Relaxed point defects in Zr2RhB6 (Pbam)

Each is one defect in a periodic cell, named by the atoms that it adds and removes. Nearby atoms may have rearranged, and its site needn't be the most stable one. Unless it was free, the lattice is the bulk crystal's, which may come from another functional.

One Zr vacancy (B72Rh12Zr23), relaxed in r2SCAN:
107
Lattice="-9.018 0 -3.4559 -9.018 0 -13.8236 0 -11.2849 0" pbc="T T T"
B -15.729 -10.394 -15.593
B -15.327 -8.627 -15.585
B -13.709 -8.066 -15.578
B -16.817 -7.708 -15.561
B -13.993 -4.935 -15.56
B -15.788 -4.767 -15.554
B -16.214 -2.932 -15.551
B -14.738 -2.028 -15.542
B -14.467 -0.303 -15.548
Zr -10.595 -10.306 -13.82
Zr -14.02 -9.83 -13.837
Rh -12.244 -7.662 -13.83
Zr -9.507 -7.101 -13.825
Zr -15.12 -6.621 -13.801
Zr -11.936 -4.654 -13.83
Rh -14.804 -3.635 -13.823
Rh -10.296 -2.023 -13.819
Zr -13.034 -1.437 -13.832
B -12.575 -10.961 -12.096
B -8.526 -10.565 -12.111
B -12.323 -9.238 -12.097
B -9.198 -8.904 -12.099
B -10.834 -8.351 -12.097
B -13.72 -8.027 -12.096
B -11.263 -6.525 -12.097
B -13.067 -6.363 -12.095
B -8.056 -5.976 -12.099
B -9.972 -5.325 -12.098
B -13.981 -4.927 -12.095
B -10.225 -3.596 -12.095
B -13.331 -3.261 -12.097
B -11.707 -2.699 -12.097
B -8.825 -2.379 -12.096
B -11.278 -0.87 -12.096
B -9.472 -0.709 -12.102
B -14.478 -0.321 -12.096
Zr -10.612 -10.305 -10.372
Rh -7.729 -9.266 -10.373
Rh -12.249 -7.66 -10.364
Zr -9.518 -7.096 -10.367
Zr -11.932 -4.65 -10.369
Zr -8.522 -4.197 -10.368
Rh -10.299 -2.021 -10.369
Zr -13.036 -1.438 -10.36
Zr -7.419 -0.998 -10.366
B -8.553 -10.568 -8.638
B -6.752 -10.408 -8.64
B -9.22 -8.91 -8.635
B -6.329 -8.586 -8.639
B -10.86 -8.356 -8.625
B -7.817 -7.696 -8.64
B -11.27 -6.529 -8.637
B -8.072 -5.97 -8.637
B -9.978 -5.322 -8.637
B -6.778 -4.773 -8.637
B -10.229 -3.591 -8.636
B -7.203 -2.939 -8.639
B -11.713 -2.685 -8.633
B -8.827 -2.379 -8.639
B -5.714 -2.052 -8.64
B -11.292 -0.854 -8.648
B -9.493 -0.706 -8.639
Zr -10.642 -10.294 -6.915
Zr -5.005 -9.829 -6.898
Rh -7.735 -9.27 -6.91
Zr -9.528 -7.101 -6.91
Zr -6.111 -6.623 -6.927
Zr -8.526 -4.193 -6.911
Rh -5.788 -3.638 -6.908
Rh -10.31 -2.007 -6.908
Zr -7.423 -1 -6.912
B -3.58 -10.952 -5.187
B -8.526 -10.564 -5.168
B -9.206 -8.911 -5.186
B -6.312 -8.625 -5.153
B -4.692 -8.065 -5.158
B -7.802 -7.708 -5.178
B -4.044 -6.374 -5.17
B -8.061 -5.974 -5.181
B -9.977 -5.324 -5.188
B -4.978 -4.933 -5.172
B -6.773 -4.767 -5.182
B -4.323 -3.246 -5.178
B -7.199 -2.928 -5.187
B -8.831 -2.377 -5.184
B -5.721 -2.027 -5.193
B -9.484 -0.703 -5.178
B -5.45 -0.303 -5.19
B -6.711 -10.393 -5.143
B -3.348 -9.247 -5.131
Rh -7.677 -9.251 -3.458
Rh -3.263 -7.692 -3.455
Zr -6.099 -6.626 -3.453
Zr -2.917 -4.646 -3.458
Zr -8.522 -4.197 -3.457
Rh -5.791 -3.618 -3.456
Zr -4.035 -1.389 -3.455
Zr -7.409 -0.968 -3.455
B -3.344 -9.247 -1.781
B -3.578 -10.953 -1.725
B -1.836 -8.36 -1.741
B -2.249 -6.531 -1.73
B -4.043 -6.375 -1.739
B -1.211 -3.591 -1.729
B -4.322 -3.246 -1.735
B -2.695 -2.685 -1.736
B -2.27 -0.852 -1.718
